Relaxed point defects in Zr2Al3C4 (P63/mmc)

Each is one defect in a periodic cell, named by the atoms that it adds and removes. Nearby atoms may have rearranged, and its site needn't be the most stable one. Unless it was free, the lattice is the bulk crystal's, which may come from another functional.

O in place of one C atom (Al42C55OZr28), relaxed in r2SCAN:
126
Lattice="-1.6743 -8.6999 0 -6.6972 5.7999 0 -10.0458 11.5999 -22.2276" pbc="T T T"
C -11.701 8.716 -22.215
Zr -15.074 12.571 -20.953
Zr -15.077 6.766 -20.923
Zr -11.711 6.752 -20.93
Zr -10.037 9.595 -20.9
Zr -16.68 9.708 -20.917
Zr -13.394 9.676 -20.918
Zr -11.782 12.603 -20.905
C -11.715 4.823 -19.419
C -16.754 7.737 -19.411
C -10.032 7.749 -19.408
C -15.1 10.629 -19.41
C -13.385 13.521 -19.41
C -13.401 7.726 -19.28
C -11.715 10.645 -19.32
Al -11.686 2.924 -18.67
Al -13.386 5.756 -18.668
Al -10.054 5.813 -18.662
Al -15.109 8.713 -18.67
Al -11.69 8.686 -18.683
Al -13.443 11.61 -18.673
Al -15.052 14.499 -18.661
Al -13.397 7.733 -16.843
Al -11.721 10.637 -16.802
C -11.722 2.901 -16.667
C -13.393 5.8 -16.669
C -10.049 5.805 -16.664
C -15.072 8.699 -16.669
C -11.724 8.704 -16.677
C -8.368 8.7 -16.665
C -13.399 11.597 -16.672
Al -10.049 1.934 -16.556
Al -8.378 4.832 -16.558
Al -10.048 7.74 -16.556
Al -13.391 13.53 -16.552
Al -11.72 4.833 -16.533
Al -11.755 2.876 -14.658
Al -8.335 2.879 -14.66
Al -13.396 5.849 -14.66
Al -11.762 8.72 -14.674
Al -13.361 11.578 -14.659
Al -10.042 5.803 -14.645
Al -8.371 8.7 -14.645
C -8.364 -0.968 -14.022
C -10.046 1.937 -14.018
C -11.728 4.832 -14.03
C -8.363 4.829 -14.019
C -10.06 7.742 -14.022
C -13.392 7.741 -13.92
C -11.724 10.625 -13.93
Zr -8.368 0.971 -12.404
Zr -13.394 3.866 -12.418
Zr -10.043 3.861 -12.422
Zr -6.695 3.863 -12.399
Zr -11.722 6.774 -12.419
Zr -8.361 6.766 -12.411
Zr -10.054 9.663 -12.414
C -6.698 0.002 -11.118
C -11.718 2.897 -11.121
C -8.378 2.902 -11.103
C -10.04 5.798 -11.125
C -6.699 5.803 -11.107
C -11.72 8.698 -11.109
C -8.371 8.7 -11.114
Zr -8.363 -0.963 -9.814
Zr -10.056 1.934 -9.816
Zr -6.696 1.926 -9.809
Zr -11.722 4.837 -9.829
Zr -8.375 4.839 -9.806
Zr -5.024 4.834 -9.81
Zr -10.049 7.729 -9.824
C -6.693 -1.926 -8.298
C -5.025 0.959 -8.308
C -8.357 0.958 -8.206
C -10.055 3.871 -8.209
C -6.689 3.867 -8.198
C -8.371 6.763 -8.21
C -10.053 9.668 -8.206
Al -5.057 -2.878 -7.569
Al -10.046 0 -7.583
Al -6.656 -0.02 -7.554
Al -8.376 2.897 -7.583
Al -5.021 2.851 -7.568
Al -10.083 5.821 -7.567
Al -6.663 5.824 -7.57
Al -5.026 -4.831 -5.676
Al -8.369 0.96 -5.671
Al -10.04 3.868 -5.67
Al -6.697 3.867 -5.695
Al -8.369 6.766 -5.671
C -5.018 -2.897 -5.556
C -10.049 0 -5.563
C -6.694 -0.004 -5.55
C -3.345 0.001 -5.558
C -8.368 2.895 -5.563
C -5.024 2.9 -5.559
C -6.695 5.799 -5.561
Al -6.696 -1.937 -5.426
Al -5.02 0.967 -5.385
Al -3.365 -5.799 -3.567
Al -4.974 -2.91 -3.555
Al -3.308 -0.013 -3.558
Al -8.363 2.887 -3.565
Al -5.031 2.944 -3.56
Al -6.731 5.776 -3.558
Al -6.727 0.013 -3.545
C -6.702 -1.945 -2.908
C -5.017 0.974 -2.947
C -5.032 -4.821 -2.818
C -3.317 -1.929 -2.818
C -8.386 0.951 -2.819
C -1.663 0.963 -2.816
C -6.703 3.877 -2.808
Zr -6.635 -3.903 -1.323
Zr -3.344 -3.871 -1.275
Zr -5.023 -0.976 -1.309
Zr -1.737 -1.008 -1.311
Zr -8.38 -0.895 -1.327
Zr -6.706 1.948 -1.298
Zr -3.34 1.933 -1.304
C -3.343 -5.827 0.002
C -5.045 -2.889 0
C -6.716 -0.016 -0.012
C -3.327 -0.011 0
O 0 0 0
C -5.028 2.927 -0.002

N in place of one C atom (Al42C55NZr28), relaxed in r2SCAN:
126
Lattice="-1.6743 -8.6999 0 -6.6972 5.7999 0 -10.0458 11.5999 -22.2276" pbc="T T T"
C -11.715 2.901 -22.22
C -13.39 5.8 -22.217
C -16.74 11.604 -22.203
C -13.389 11.605 -22.205
Zr -15.071 6.768 -20.938
Zr -11.723 6.784 -20.922
Zr -16.73 9.651 -20.921
Zr -13.395 9.66 -20.92
Zr -10.049 9.66 -20.944
Zr -15.058 12.571 -20.911
Zr -11.714 12.565 -20.916
C -16.751 7.74 -19.392
C -13.398 7.743 -19.405
C -11.702 10.63 -19.389
C -10.059 7.744 -19.302
C -15.046 10.619 -19.302
C -13.398 13.541 -19.302
C -11.725 4.797 -19.209
Al -11.717 2.825 -18.693
Al -10.023 5.798 -18.701
Al -13.409 5.853 -18.683
Al -15.074 8.652 -18.663
Al -11.761 8.73 -18.662
Al -13.34 11.581 -18.676
Al -15.078 14.551 -18.681
Al -11.72 4.827 -16.891
Al -10.055 7.72 -16.814
Al -15.05 10.634 -16.81
Al -13.405 13.548 -16.81
N -11.72 2.899 -16.663
C -13.389 5.788 -16.673
C -10.044 5.777 -16.683
C -15.081 8.701 -16.665
C -11.713 8.712 -16.665
C -8.393 8.711 -16.675
C -13.375 11.615 -16.674
Al -13.393 7.732 -16.517
Al -10.047 1.933 -16.44
Al -11.72 10.637 -16.442
Al -8.356 2.963 -14.657
Al -13.39 5.752 -14.677
Al -10.048 5.797 -14.688
Al -8.376 8.636 -14.672
Al -11.669 8.659 -14.657
Al -13.448 11.644 -14.67
Al -11.72 2.975 -14.612
C -10.058 1.942 -14.131
C -13.389 7.728 -14.052
C -11.713 10.652 -14.129
C -8.374 -0.961 -13.937
C -11.716 4.847 -13.949
C -8.378 4.854 -13.937
C -10.036 7.714 -13.934
Zr -8.363 0.96 -12.437
Zr -13.405 3.879 -12.399
Zr -10.039 3.892 -12.4
Zr -6.694 3.876 -12.429
Zr -11.711 6.759 -12.417
Zr -8.379 6.764 -12.4
Zr -10.033 9.661 -12.42
C -10.044 0.009 -11.121
C -6.701 0.001 -11.116
C -11.718 2.905 -11.121
C -8.362 2.906 -11.134
C -10.049 5.8 -11.097
C -6.696 5.799 -11.112
C -11.713 8.706 -11.133
Zr -8.383 -0.96 -9.804
Zr -10.037 1.939 -9.825
Zr -6.692 1.941 -9.826
Zr -11.73 4.832 -9.8
Zr -8.364 4.828 -9.808
Zr -5.018 4.83 -9.826
Zr -10.047 7.746 -9.805
C -8.374 0.975 -8.303
C -6.69 3.86 -8.302
C -10.043 9.666 -8.302
C -6.694 -1.935 -8.204
C -5.03 0.98 -8.215
C -10.034 3.856 -8.213
C -8.365 6.777 -8.197
Al -5.015 -2.94 -7.567
Al -10.045 0.049 -7.553
Al -6.732 0.026 -7.566
Al -8.332 2.88 -7.553
Al -5.02 2.939 -7.553
Al -10.051 5.799 -7.58
Al -6.692 5.758 -7.568
Al -6.694 -1.932 -5.677
Al -5.02 0.969 -5.654
Al -10.04 3.866 -5.656
Al -8.367 6.77 -5.69
C -5.019 -2.899 -5.558
C -10.042 0.002 -5.551
C -6.694 0.001 -5.558
C -3.345 0.001 -5.566
C -5.019 2.902 -5.55
C -6.694 5.801 -5.559
C -8.366 2.9 -5.55
Al -5.019 -4.831 -5.407
Al -8.367 0.967 -5.41
Al -6.693 3.869 -5.408
Al -5.025 -2.855 -3.554
Al -6.658 -0.024 -3.551
Al -3.34 0.001 -3.564
Al -6.696 5.846 -3.555
Al -3.345 -5.847 -3.539
Al -8.406 2.921 -3.539
Al -5.022 2.858 -3.539
C -5.02 -4.831 -2.919
C -8.362 0.96 -2.915
C -6.697 3.874 -2.92
C -6.693 -1.929 -2.818
C -3.355 -1.921 -2.825
C -5.011 0.954 -2.825
C -1.674 0.957 -2.813
Zr -6.7 -3.864 -1.315
Zr -3.356 -3.865 -1.306
Zr -8.364 -0.967 -1.284
Zr -5.016 -0.962 -1.285
Zr -1.678 -0.959 -1.3
Zr -6.696 1.923 -1.301
Zr -3.345 1.924 -1.29
C -5.024 -2.903 0.001
C -1.676 -2.909 -0.002
C -5.023 2.896 -0.002

Si in place of one C atom (Al42C55SiZr28), relaxed in r2SCAN:
126
Lattice="-1.6743 -8.6999 0 -6.6972 5.7999 0 -10.0458 11.5999 -22.2276" pbc="T T T"
Zr -15.087 6.783 -20.965
Zr -11.718 6.822 -20.975
Zr -16.692 9.637 -20.972
Zr -10.047 9.64 -20.957
Zr -11.769 12.538 -20.975
Zr -15.044 12.578 -20.961
Zr -13.392 9.666 -20.928
C -16.708 7.695 -19.421
C -13.441 7.778 -19.421
C -10.031 7.785 -19.42
C -11.737 10.574 -19.418
C -15.01 10.651 -19.419
C -13.448 13.523 -19.418
Si -11.721 4.834 -19.302
Al -15.083 8.735 -18.65
Al -11.744 8.67 -18.651
Al -13.359 11.596 -18.652
Al -15.069 14.502 -18.658
Al -11.716 2.602 -18.602
Al -13.656 5.948 -18.603
Al -9.789 5.955 -18.603
Al -11.722 4.835 -16.829
C -11.72 2.872 -16.621
C -13.423 5.814 -16.62
C -10.024 5.818 -16.621
C -15.072 8.709 -16.637
C -11.728 8.695 -16.637
C -8.373 8.702 -16.638
C -13.388 11.599 -16.638
Al -10.034 1.931 -16.478
Al -8.362 4.834 -16.484
Al -13.402 7.744 -16.481
Al -10.05 7.748 -16.482
Al -11.728 10.624 -16.489
Al -13.407 13.525 -16.488
Al -11.723 2.945 -14.631
Al -8.371 2.904 -14.612
Al -13.359 5.777 -14.63
Al -10.084 5.781 -14.631
Al -11.722 8.701 -14.612
Al -8.37 8.699 -14.615
Al -13.392 11.601 -14.612
C -8.368 -0.966 -13.995
C -10.049 1.939 -14.002
C -8.377 4.836 -13.998
C -13.394 7.73 -13.998
C -10.049 7.731 -13.999
C -11.718 10.638 -13.995
C -11.722 4.835 -13.899
Zr -8.363 0.965 -12.397
Zr -13.392 3.868 -12.384
Zr -10.05 3.868 -12.394
Zr -6.696 3.87 -12.384
Zr -11.722 6.761 -12.389
Zr -8.376 6.763 -12.397
Zr -10.044 9.671 -12.402
C -6.701 0.002 -11.097
C -11.721 2.897 -11.107
C -8.368 2.9 -11.108
C -10.045 5.799 -11.108
C -6.7 5.802 -11.098
C -11.721 8.704 -11.106
C -8.368 8.698 -11.115
Zr -8.376 -0.962 -9.803
Zr -10.048 1.934 -9.821
Zr -6.694 1.938 -9.802
Zr -11.718 4.829 -9.806
Zr -8.382 4.834 -9.81
Zr -5.016 4.83 -9.802
Zr -10.05 7.733 -9.814
C -5.015 0.969 -8.287
C -10.052 3.866 -8.289
C -10.048 9.666 -8.296
C -6.682 -1.933 -8.2
C -8.374 0.969 -8.205
C -6.69 3.857 -8.208
C -8.385 6.764 -8.206
Al -4.988 -2.925 -7.566
Al -10.081 0.018 -7.579
Al -6.665 0.021 -7.579
Al -8.402 2.92 -7.579
Al -4.987 2.882 -7.564
Al -10.08 5.779 -7.567
Al -6.697 5.797 -7.592
Al -6.694 -1.935 -5.713
Al -8.37 0.965 -5.702
Al -6.695 3.865 -5.692
Al -8.371 6.765 -5.703
C -5.021 -2.902 -5.572
C -10.044 -0.002 -5.579
C -6.696 -0.002 -5.58
C -3.347 -0.002 -5.572
C -8.369 2.898 -5.579
C -5.02 2.898 -5.572
C -6.696 5.799 -5.587
Al -5.02 -4.835 -5.453
Al -5.022 0.964 -5.475
Al -10.043 3.865 -5.469
Al -3.308 -5.821 -3.59
Al -5.057 -2.877 -3.578
Al -6.73 -0.025 -3.589
Al -3.313 0.02 -3.579
Al -8.34 2.877 -3.591
Al -5.056 2.915 -3.578
Al -6.698 5.803 -3.6
C -5.018 -4.836 -2.945
C -3.341 -1.935 -2.939
C -8.366 0.961 -2.853
C -5.028 0.962 -2.937
C -1.659 0.968 -2.853
C -6.702 3.873 -2.859
C -6.71 -1.935 -2.849
Zr -3.349 -3.868 -1.359
Zr -5.025 -0.96 -1.35
Zr -3.345 1.945 -1.355
Zr -6.714 -3.864 -1.346
Zr -8.372 -0.971 -1.326
Zr -1.666 -0.97 -1.35
Zr -6.695 1.925 -1.346
C -5.014 -2.904 -0.05
C -3.359 -0.002 -0.05
C -3.357 -5.796 -0.047
C -1.674 -2.892 -0.048
C -6.689 0.003 -0.04
C -5.021 2.899 -0.049
C -6.697 5.792 -0.038

B in place of one C atom (Al42BC55Zr28), relaxed in r2SCAN:
126
Lattice="-1.6743 -8.6999 0 -6.6972 5.7999 0 -10.0458 11.5999 -22.2276" pbc="T T T"
Zr -15.076 6.787 -20.93
Zr -11.711 6.769 -20.899
Zr -16.736 9.673 -20.892
Zr -13.387 9.665 -20.921
Zr -10.046 9.653 -20.937
Zr -15.047 12.575 -20.928
Zr -11.705 12.568 -20.889
C -16.718 7.719 -19.402
C -13.412 7.771 -19.409
C -10.038 7.767 -19.407
C -15.035 10.64 -19.407
C -11.723 10.6 -19.404
B -11.71 4.837 -19.342
C -13.422 13.529 -19.323
Al -11.714 2.803 -18.674
Al -13.448 5.875 -18.685
Al -9.953 5.857 -18.671
Al -15.065 8.716 -18.656
Al -11.725 8.694 -18.658
Al -13.379 11.563 -18.667
Al -15.095 14.52 -18.67
Al -11.718 4.835 -16.957
Al -13.395 13.533 -16.785
C -11.718 2.897 -16.66
C -13.399 5.802 -16.666
C -10.041 5.805 -16.66
C -15.069 8.705 -16.656
C -11.723 8.698 -16.656
C -8.371 8.701 -16.661
C -13.39 11.6 -16.663
Al -10.045 1.935 -16.575
Al -8.371 4.839 -16.56
Al -13.397 7.73 -16.554
Al -10.045 7.735 -16.562
Al -11.716 10.633 -16.568
Al -11.721 2.954 -14.666
Al -13.38 5.751 -14.676
Al -10.097 5.774 -14.666
Al -8.339 8.684 -14.657
Al -13.395 11.637 -14.655
Al -8.375 2.899 -14.642
Al -11.719 8.702 -14.643
C -10.052 1.934 -13.998
C -8.379 4.84 -14.004
C -13.394 7.719 -14.006
C -10.044 7.728 -14.002
C -11.722 10.646 -14
C -8.366 -0.965 -13.921
C -11.729 4.833 -13.886
Zr -8.362 0.957 -12.41
Zr -13.395 3.867 -12.399
Zr -10.051 3.867 -12.405
Zr -6.7 3.872 -12.415
Zr -11.727 6.756 -12.414
Zr -8.378 6.765 -12.412
Zr -10.038 9.672 -12.427
C -6.702 -0.003 -11.097
C -11.719 2.895 -11.107
C -8.372 2.901 -11.112
C -10.049 5.797 -11.107
C -6.705 5.8 -11.102
C -11.723 8.702 -11.124
C -8.371 8.699 -11.111
Zr -8.379 -0.97 -9.79
Zr -10.044 1.932 -9.813
Zr -6.691 1.939 -9.813
Zr -11.725 4.83 -9.802
Zr -8.379 4.833 -9.809
Zr -5.025 4.823 -9.813
Zr -10.06 7.739 -9.817
C -5.025 0.98 -8.293
C -6.684 3.859 -8.294
C -10.057 9.656 -8.299
C -6.694 -1.939 -8.193
C -8.371 0.969 -8.2
C -10.045 3.864 -8.201
C -8.376 6.765 -8.198
Al -5.02 -2.95 -7.568
Al -10.085 0.02 -7.567
Al -6.664 0.023 -7.568
Al -8.334 2.92 -7.568
Al -10.084 5.821 -7.569
Al -6.698 5.755 -7.567
Al -5.022 2.9 -7.541
Al -6.694 -1.934 -5.7
Al -8.369 0.967 -5.685
Al -10.043 3.867 -5.685
Al -8.369 6.767 -5.691
C -5.02 -2.9 -5.562
C -10.043 0 -5.561
C -6.695 0 -5.562
C -3.346 0 -5.562
C -8.368 2.9 -5.562
C -6.694 5.8 -5.561
C -5.02 2.9 -5.545
Al -5.019 -4.832 -5.416
Al -5.021 0.966 -5.431
Al -6.695 3.868 -5.425
Al -3.306 -5.822 -3.561
Al -5.02 -2.851 -3.565
Al -6.728 -0.021 -3.563
Al -3.305 -0.017 -3.565
Al -8.405 2.879 -3.565
Al -6.691 5.846 -3.562
Al -5.018 2.899 -3.535
C -5.005 -4.823 -2.922
C -5.016 0.953 -2.917
C -6.704 3.875 -2.918
C -6.694 -1.927 -2.817
C -3.343 -1.931 -2.828
C -8.367 0.964 -2.822
C -1.663 0.968 -2.819
Zr -3.342 -3.867 -1.317
Zr -6.697 -3.849 -1.316
Zr -8.366 -0.962 -1.284
Zr -5.019 -0.961 -1.314
Zr -1.668 -0.96 -1.317
Zr -6.7 1.928 -1.318
Zr -3.329 1.935 -1.31
C -3.351 -5.794 -0.003
C -8.365 -2.902 -0.005
C -5.018 -2.899 -0.013
C -1.666 -2.897 -0.018
C -6.681 0.01 -0.004
C -3.342 0.007 -0.009
C -5.015 2.903 -0.022

P in place of one C atom (Al42C55PZr28), relaxed in r2SCAN:
126
Lattice="-1.6743 -8.6999 0 -6.6972 5.7999 0 -10.0458 11.5999 -22.2276" pbc="T T T"
Zr -15.082 6.774 -20.971
Zr -11.718 6.83 -20.991
Zr -16.685 9.629 -20.984
Zr -10.045 9.649 -20.967
Zr -11.776 12.539 -20.987
Zr -15.054 12.576 -20.961
Zr -13.393 9.667 -20.934
C -16.719 7.709 -19.416
C -13.425 7.765 -19.413
C -10.037 7.769 -19.41
C -15.028 10.644 -19.409
C -11.733 10.593 -19.409
C -13.43 13.527 -19.411
P -11.721 4.835 -19.271
Al -15.079 8.726 -18.652
Al -11.739 8.678 -18.653
Al -13.366 11.597 -18.652
Al -15.068 14.503 -18.661
Al -11.717 2.607 -18.6
Al -13.65 5.948 -18.6
Al -9.793 5.949 -18.599
Al -11.721 4.835 -16.769
C -11.72 2.88 -16.633
C -13.415 5.812 -16.633
C -10.029 5.814 -16.633
C -15.07 8.705 -16.64
C -11.725 8.699 -16.64
C -8.372 8.702 -16.643
C -13.392 11.6 -16.64
Al -10.032 1.931 -16.477
Al -8.361 4.83 -16.487
Al -13.396 7.747 -16.482
Al -10.05 7.75 -16.491
Al -11.731 10.628 -16.489
Al -13.406 13.525 -16.487
Al -11.722 2.938 -14.631
Al -8.37 2.903 -14.614
Al -13.362 5.782 -14.631
Al -10.078 5.785 -14.631
Al -11.719 8.7 -14.615
Al -8.372 8.698 -14.618
Al -13.394 11.601 -14.615
C -8.367 -0.965 -14.009
C -10.05 1.938 -14.015
C -8.377 4.837 -14.009
C -13.393 7.73 -14.009
C -10.048 7.73 -14.007
C -11.718 10.638 -14.008
C -11.721 4.835 -13.927
Zr -8.364 0.964 -12.404
Zr -13.393 3.87 -12.39
Zr -10.05 3.869 -12.396
Zr -6.693 3.868 -12.391
Zr -11.72 6.763 -12.386
Zr -8.377 6.76 -12.399
Zr -10.045 9.671 -12.404
C -6.698 0.002 -11.104
C -11.723 2.902 -11.113
C -8.366 2.899 -11.118
C -10.046 5.799 -11.104
C -6.699 5.799 -11.109
C -11.719 8.703 -11.108
C -8.372 8.696 -11.122
Zr -8.381 -0.961 -9.816
Zr -10.045 1.931 -9.825
Zr -6.701 1.938 -9.805
Zr -11.723 4.829 -9.8
Zr -8.376 4.825 -9.813
Zr -5.016 4.836 -9.812
Zr -10.041 7.736 -9.808
C -8.382 0.969 -8.297
C -10.043 3.855 -8.295
C -10.036 9.671 -8.299
C -6.687 -1.934 -8.205
C -5.021 0.966 -8.205
C -6.7 3.856 -8.211
C -8.378 6.773 -8.221
Al -4.986 -2.922 -7.566
Al -10.048 0.034 -7.565
Al -6.734 0.021 -7.578
Al -8.404 2.878 -7.566
Al -4.986 2.92 -7.578
Al -10.042 5.76 -7.576
Al -6.703 5.8 -7.593
Al -6.695 -1.936 -5.706
Al -5.022 0.965 -5.701
Al -6.697 3.864 -5.692
Al -8.371 6.767 -5.671
C -5.022 -2.902 -5.57
C -10.044 0 -5.57
C -6.696 -0.003 -5.579
C -3.348 -0.001 -5.578
C -8.371 2.898 -5.57
C -5.022 2.898 -5.579
C -6.696 5.798 -5.586
Al -8.369 0.965 -5.455
Al -10.045 3.866 -5.455
Al -5.022 -4.835 -5.449
Al -3.342 -5.837 -3.571
Al -5.059 -2.88 -3.573
Al -6.663 -0.026 -3.585
Al -3.35 0.038 -3.584
Al -8.339 2.919 -3.573
Al -5.059 2.878 -3.587
Al -6.695 5.801 -3.597
C -5.03 -4.841 -2.944
C -3.349 -1.925 -2.942
C -8.359 0.961 -2.94
C -5.023 0.965 -2.853
C -1.667 0.959 -2.86
C -6.692 3.873 -2.857
C -6.706 -1.936 -2.85
Zr -3.354 -3.863 -1.352
Zr -6.71 -3.87 -1.349
Zr -8.368 -0.974 -1.33
Zr -5.02 -0.961 -1.334
Zr -1.673 -0.964 -1.343
Zr -6.691 1.927 -1.342
Zr -3.355 1.938 -1.343
C -3.35 -5.798 -0.038
C -5.015 -2.904 -0.045
C -1.677 -2.897 -0.047
C -6.698 0.002 -0.03
C -3.352 -0.002 -0.036
C -5.024 2.899 -0.041
C -6.696 5.8 -0.032
